Relaxed point defects in Ga2SbP (I-42d)

Each is one defect in a periodic cell, named by the atoms that it adds and removes. Nearby atoms may have rearranged, and its site needn't be the most stable one. Unless it was free, the lattice is the bulk crystal's, which may come from another functional.

S in place of one P atom (Ga24P11SSb12, charge -1), loosely relaxed in r2SCAN:
48
Lattice="2.8977 -8.693 -5.7469 2.8977 8.693 -5.7469 8.693 -2.8977 5.7469" pbc="T T T"
Sb 5.776 -0.017 -11.435
Sb 5.866 2.788 -8.639
Sb 5.894 -2.77 -8.506
Ga 4.412 -4.528 -7.239
Ga 4.217 1.343 -7.196
Ga 7.18 -0.621 -7.092
Sb 8.594 -2.744 -5.865
P 5.823 -5.774 -5.775
Sb 2.901 -2.932 -5.754
Sb 8.682 2.778 -5.803
P 5.812 5.737 -5.766
S 5.157 0.392 -5.206
Ga 4.699 -7.303 -4.368
Ga 7.074 -4.291 -4.378
Ga 10.36 -1.493 -4.385
Ga 4.532 4.391 -4.251
Ga 12.838 -4.382 -4.228
Ga 6.991 1.485 -4.222
Ga 4.354 -1.526 -4.092
P 5.992 -8.754 -3.065
Sb 8.717 -5.762 -2.92
P 5.805 -2.933 -2.868
P 11.56 -2.905 -2.851
Sb 8.715 -0.031 -2.931
P 11.601 2.819 -2.88
P 5.788 2.955 -2.816
Sb 2.765 -0.019 -2.714
Ga 7.307 -7.507 -1.554
Ga 10.183 -9.961 -1.464
Ga 7.304 -1.696 -1.484
Ga 4.348 -4.198 -1.445
Ga 10.134 -4.143 -1.414
Ga 4.358 1.667 -1.437
Ga 10.07 1.688 -1.441
Ga 7.196 4.211 -1.367
Ga 1.359 -1.735 -1.344
Sb 5.887 -0.012 -0.097
P 8.727 -8.723 -0.048
P 8.679 -2.941 0.013
Sb 11.516 0.077 0.04
P 8.672 2.942 0.008
Ga 4.274 -1.503 1.302
Ga 9.965 -7.327 1.437
Ga 7.451 -4.449 1.425
Ga 7.471 1.446 1.417
Ga 9.914 -1.479 1.451
Sb 5.833 -2.954 2.849
P 8.715 0.01 2.861

S in place of one P atom (Ga48P23SSb24, charge +1), relaxed in r2SCAN:
96
Lattice="-8.693 -8.693 -5.7469 8.693 -8.693 -5.7469 5.7954 -5.7954 11.4938" pbc="T T T"
Ga 1.668 -15.942 -10.078
Sb 0.022 -14.478 -8.638
Ga 1.49 -18.684 -7.244
Ga -4.348 -12.822 -7.195
Ga 1.447 -12.806 -7.185
Sb 2.9 -14.485 -5.765
P 5.788 -11.597 -5.753
P 0.001 -11.584 -5.747
Sb -2.896 -8.69 -5.743
Sb 2.9 -8.692 -5.745
Ga 4.581 -18.834 -4.312
Ga 1.29 -15.898 -4.256
Ga -1.229 -13.026 -4.312
Ga 4.563 -13.038 -4.302
Ga -4.563 -10.145 -4.314
Ga 1.229 -10.134 -4.311
Ga 7.021 -10.139 -4.333
Ga -1.231 -7.243 -4.31
Ga 4.561 -7.24 -4.308
Sb 2.905 -17.411 -2.86
P -0.013 -14.485 -2.868
P 5.796 -14.493 -2.873
Sb -2.898 -11.586 -2.872
Sb 2.894 -11.59 -2.877
Sb 8.665 -11.603 -2.889
P -5.79 -8.679 -2.875
P 0.002 -8.689 -2.872
P 5.792 -8.71 -2.875
Sb -2.897 -5.792 -2.876
Sb 2.895 -5.799 -2.873
Ga 7.202 -7.397 -1.497
Ga 4.346 -21.514 -1.443
Ga -1.445 -15.714 -1.414
Ga 4.349 -15.716 -1.434
Ga 1.456 -13.255 -1.434
Ga 7.244 -13.273 -1.433
Ga -1.44 -9.925 -1.439
Ga 4.33 -9.921 -1.436
Ga -4.33 -7.463 -1.438
Ga 1.446 -7.459 -1.437
Ga -1.446 -4.129 -1.439
Sb 0.002 -17.386 0.012
Sb 5.793 -17.39 0.002
P 2.902 -14.488 0
P 8.693 -14.498 -0.002
Sb 0 -11.594 0.003
Sb 5.79 -11.593 -0.016
Sb 11.593 -11.596 0.022
P -2.89 -8.695 -0.002
P 2.89 -8.692 0.001
S 8.694 -8.697 -0.005
Sb -0.002 -5.793 0.005
Sb 5.792 -5.792 0.02
P 2.901 -2.901 0
Ga 4.118 -18.829 1.434
Ga 1.67 -15.933 1.441
Ga 7.457 -15.939 1.437
Ga 9.921 -13.056 1.437
Ga -1.665 -13.041 1.439
Ga 4.13 -13.042 1.446
Ga 1.665 -10.145 1.437
Ga -1.661 -7.247 1.437
Ga 4.112 -7.244 1.434
Ga 1.672 -4.348 1.432
Ga 7.398 -10.182 1.498
P 2.901 -17.383 2.877
P 8.695 -17.387 2.87
Sb 0.002 -14.488 2.874
Sb 5.797 -14.489 2.875
Sb 11.591 -14.493 2.876
P -2.894 -11.592 2.875
P 2.9 -11.59 2.873
P 8.708 -11.597 2.879
Sb -0.001 -8.699 2.873
Sb 5.784 -8.667 2.89
P 2.895 -5.793 2.877
Ga 4.345 -16.151 4.311
Ga 10.138 -16.155 4.308
Ga 1.453 -12.824 4.306
Ga 7.239 -12.823 4.314
Ga -1.449 -10.36 4.31
Ga 4.345 -10.368 4.313
Ga 10.139 -10.363 4.33
Ga 1.45 -7.034 4.306
Ga 4.351 -4.563 4.302
P 0.003 -11.591 5.741
P 5.796 -11.59 5.748
Sb 2.901 -8.693 5.748
P 11.594 -11.596 5.75
P 5.79 -5.79 5.753
Ga 1.232 -10.144 7.179
Ga 7.023 -10.142 7.187
Ga 4.564 -7.246 7.185
P 5.797 -8.692 8.623
Ga 7.25 -7.466 10.053
Sb 5.795 -5.797 11.486

S in place of one P atom (Ga48P23SSb24, atomic moments summing to 0.6 μB), relaxed in r2SCAN:
96
Lattice="-8.693 -8.693 -5.7469 8.693 -8.693 -5.7469 5.7954 -5.7954 11.4938" pbc="T T T"
Ga 1.669 -15.938 -10.076
Sb 0.022 -14.474 -8.64
Ga 1.484 -18.68 -7.247
Ga -4.352 -12.813 -7.19
Ga 1.448 -12.81 -7.185
Sb 2.896 -14.487 -5.758
P 0.002 -11.585 -5.751
P 5.793 -11.593 -5.757
Sb -2.899 -14.478 -5.74
P -5.798 -11.582 -5.748
Ga 4.584 -18.831 -4.317
Ga -1.231 -13.026 -4.315
Ga 4.56 -13.035 -4.31
Ga -4.562 -10.143 -4.313
Ga 1.23 -10.137 -4.313
Ga 7.022 -10.135 -4.334
Ga -1.23 -7.24 -4.313
Ga 4.554 -7.238 -4.314
Ga 1.278 -15.907 -4.244
Sb 2.92 -17.403 -2.86
P -0.007 -14.472 -2.868
P 5.793 -14.485 -2.877
Sb -2.895 -11.582 -2.874
Sb 2.897 -11.589 -2.877
Sb 8.67 -11.604 -2.897
P -5.786 -8.677 -2.88
P 0.004 -8.687 -2.879
P 5.784 -8.704 -2.89
Sb -2.897 -5.791 -2.88
Sb 2.898 -5.792 -2.872
Ga 7.202 -7.41 -1.499
Ga 4.346 -21.506 -1.446
Ga -1.439 -15.71 -1.418
Ga 4.354 -15.712 -1.431
Ga 7.241 -13.269 -1.434
Ga 1.453 -13.25 -1.43
Ga -1.438 -9.921 -1.442
Ga 4.334 -9.918 -1.442
Ga -4.335 -7.461 -1.436
Ga 1.443 -7.459 -1.438
Ga -1.448 -4.126 -1.446
P 2.904 -20.286 0.004
Sb 0.008 -17.381 0.005
Sb 5.798 -17.386 0.002
P -2.897 -14.484 0.004
P 2.903 -14.484 -0.003
P 8.696 -14.49 -0.006
Sb -5.786 -11.591 0.013
Sb 0.002 -11.585 0.003
Sb 5.797 -11.583 -0.016
P -2.885 -8.689 -0.005
P 2.894 -8.688 -0.006
S 8.694 -8.697 0.002
Sb 0.001 -5.788 -0.007
Ga 4.121 -18.831 1.439
Ga 1.674 -15.932 1.44
Ga 7.463 -15.936 1.436
Ga -1.665 -13.04 1.438
Ga 4.129 -13.037 1.442
Ga 9.922 -13.048 1.434
Ga 1.666 -10.137 1.436
Ga -1.663 -7.239 1.436
Ga 4.117 -7.239 1.429
Ga 1.669 -4.347 1.427
Ga 7.402 -10.177 1.503
P 2.905 -17.382 2.877
P 8.697 -17.383 2.872
Sb 0.006 -14.484 2.869
Sb 5.799 -14.485 2.868
Sb 11.592 -14.488 2.873
P -2.888 -11.585 2.87
P 2.903 -11.582 2.87
P 8.708 -11.591 2.877
Sb 0.001 -8.688 2.869
Sb 5.786 -8.664 2.89
P 2.898 -5.788 2.871
Ga 10.139 -16.155 4.309
Ga 4.347 -16.148 4.31
Ga 1.456 -12.82 4.303
Ga 7.238 -12.821 4.309
Ga -1.445 -10.355 4.309
Ga 4.343 -10.364 4.315
Ga 10.145 -10.361 4.326
Ga 1.451 -7.027 4.304
Ga 4.352 -4.566 4.305
Sb -2.899 -14.48 5.736
Sb 2.9 -14.482 5.746
Sb 8.694 -14.485 5.739
P 0.007 -11.589 5.737
P 5.8 -11.585 5.745
Sb 2.9 -8.688 5.745
Ga 1.229 -10.141 7.18
Ga 7.026 -10.139 7.186
Ga 4.564 -7.242 7.184
P 5.798 -8.688 8.618
Ga 7.245 -7.458 10.052

S in place of one P atom (Ga24P11SSb12, charge +1), relaxed in HSE06:
48
Lattice="2.8977 -8.693 -5.7469 2.8977 8.693 -5.7469 8.693 -2.8977 5.7469" pbc="T T T"
Sb 5.777 -2.907 -8.636
Ga 4.346 -4.568 -7.184
Ga 7.287 -1.298 -7.241
Ga 4.301 1.304 -7.241
P 5.803 -5.796 -5.76
S 5.799 0 -5.757
Sb 8.698 -2.899 -5.724
Sb 2.889 2.901 -5.725
Ga 4.563 -7.245 -4.331
Ga 7.033 -4.358 -4.307
Ga 12.83 -4.348 -4.33
Ga 4.499 -1.484 -4.255
Ga 10.368 -1.436 -4.317
Ga 7.093 1.486 -4.257
Ga 4.563 4.36 -4.319
P 5.798 -8.678 -2.881
Sb 2.921 -5.79 -2.893
Sb 8.695 -5.798 -2.878
P 5.812 -2.897 -2.874
P 11.588 -2.915 -2.883
Sb 2.889 0.019 -2.866
Sb 8.701 -0.025 -2.864
P 5.781 2.904 -2.877
Ga 10.147 -9.936 -1.448
Ga 7.252 -7.454 -1.435
Ga 4.345 -4.129 -1.439
Ga 10.132 -4.14 -1.438
Ga 1.439 -1.662 -1.438
Ga 7.232 -1.654 -1.412
Ga 4.358 1.655 -1.427
Ga 10.146 1.661 -1.446
Ga 7.245 4.142 -1.442
P 8.705 -8.695 -0.015
Sb 5.798 -5.791 -0.015
Sb 11.592 -5.797 -0.013
P 2.896 -2.895 -0.015
P 8.686 -2.91 -0.006
Sb 5.793 0.006 0.02
P 8.693 2.893 -0.016
Ga 9.929 -7.247 1.437
Ga 7.447 -4.347 1.444
Ga 4.132 -1.458 1.44
Ga 9.912 -1.459 1.436
Ga 7.46 1.457 1.436
P 8.695 -5.799 2.864
Sb 5.793 -2.899 2.871
P 8.693 0.002 2.865
Sb 8.693 -2.893 5.743

S in place of one P atom (Ga24P11SSb12, atomic moments summing to 0.4 μB), relaxed in HSE06:
48
Lattice="2.8977 -8.693 -5.7469 2.8977 8.693 -5.7469 8.693 -2.8977 5.7469" pbc="T T T"
Sb 5.795 -2.897 -8.637
Ga 4.356 -4.553 -7.184
Ga 7.309 -1.283 -7.222
Ga 4.284 1.287 -7.209
P 5.8 -5.796 -5.758
Sb 8.691 -2.903 -5.756
Sb 14.477 -2.895 -5.743
S 5.801 -0.014 -5.73
Sb 2.9 2.917 -5.749
Ga 4.556 -7.24 -4.317
Ga 12.812 -4.353 -4.32
Ga 7.035 -4.346 -4.314
Ga 10.355 -1.447 -4.338
Ga 4.561 4.355 -4.319
Ga 4.501 -1.486 -4.24
Ga 7.09 1.472 -4.247
P 5.814 -8.688 -2.903
Sb 2.892 -5.794 -2.884
Sb 8.696 -5.788 -2.878
P 5.81 -2.898 -2.867
P 11.578 -2.895 -2.903
Sb 2.887 0.017 -2.855
Sb 8.716 -0.014 -2.863
P 5.792 2.903 -2.878
Sb 8.686 5.786 -2.881
Ga 10.147 -9.94 -1.451
Ga 7.249 -7.453 -1.446
Ga 4.34 -4.135 -1.447
Ga 10.145 -4.122 -1.441
Ga 1.434 -1.66 -1.435
Ga 7.247 -1.65 -1.417
Ga 4.361 1.665 -1.423
Ga 10.146 1.671 -1.428
Ga 7.248 4.131 -1.425
P 8.696 -8.702 -0.028
Sb 5.79 -5.804 -0.015
Sb 11.589 -5.791 -0.007
P 2.894 -2.902 -0.021
P 8.693 -2.903 -0.007
Sb 5.797 0.002 0.013
P 8.683 2.887 -0.017
Ga 9.923 -7.259 1.431
Ga 7.451 -4.353 1.437
Ga 4.131 -1.463 1.428
Ga 9.934 -1.442 1.43
Ga 7.456 1.452 1.442
P 8.695 -5.804 2.86
P 8.7 0.003 2.868

S in place of one P atom (Ga24P11SSb12, charge -1), relaxed in HSE06:
48
Lattice="2.8977 -8.693 -5.7469 2.8977 8.693 -5.7469 8.693 -2.8977 5.7469" pbc="T T T"
Sb 5.768 -0.011 -11.421
Sb 5.867 2.786 -8.636
Sb 5.921 -2.781 -8.499
Ga 4.414 -4.518 -7.245
Ga 4.228 1.333 -7.196
Ga 7.18 -0.635 -7.098
Sb 8.59 -2.746 -5.888
P 5.816 -5.773 -5.775
Sb 2.901 -2.934 -5.752
Sb 8.672 2.78 -5.802
P 5.807 5.74 -5.764
S 5.168 0.395 -5.203
Ga 4.688 -7.303 -4.359
Ga 7.087 -4.292 -4.385
Ga 10.344 -1.501 -4.39
Ga 4.519 4.384 -4.258
Ga 12.857 -4.402 -4.22
Ga 6.998 1.487 -4.216
Ga 4.353 -1.516 -4.099
P 5.988 -8.757 -3.061
Sb 8.713 -5.762 -2.91
P 5.807 -2.931 -2.874
P 11.57 -2.91 -2.862
Sb 8.719 -0.031 -2.938
P 11.599 2.829 -2.881
Sb 8.719 5.743 -2.891
P 5.786 2.957 -2.818
Sb 2.766 -0.012 -2.717
Ga 10.175 -9.968 -1.458
Ga 7.294 -7.501 -1.546
Ga 7.302 -1.682 -1.485
Ga 4.346 -4.197 -1.446
Ga 10.142 -4.147 -1.417
Ga 4.358 1.663 -1.435
Ga 10.081 1.67 -1.441
Ga 7.195 4.207 -1.361
Ga 1.357 -1.718 -1.34
Sb 5.888 -0.003 -0.093
P 8.717 -8.722 -0.044
P 8.678 -2.939 0.008
Sb 11.53 0.061 0.032
P 8.684 2.937 0.002
Ga 4.274 -1.497 1.306
Ga 9.967 -7.328 1.441
Ga 7.436 -4.44 1.422
Ga 9.918 -1.472 1.448
Ga 7.468 1.456 1.42
P 8.707 0.009 2.866
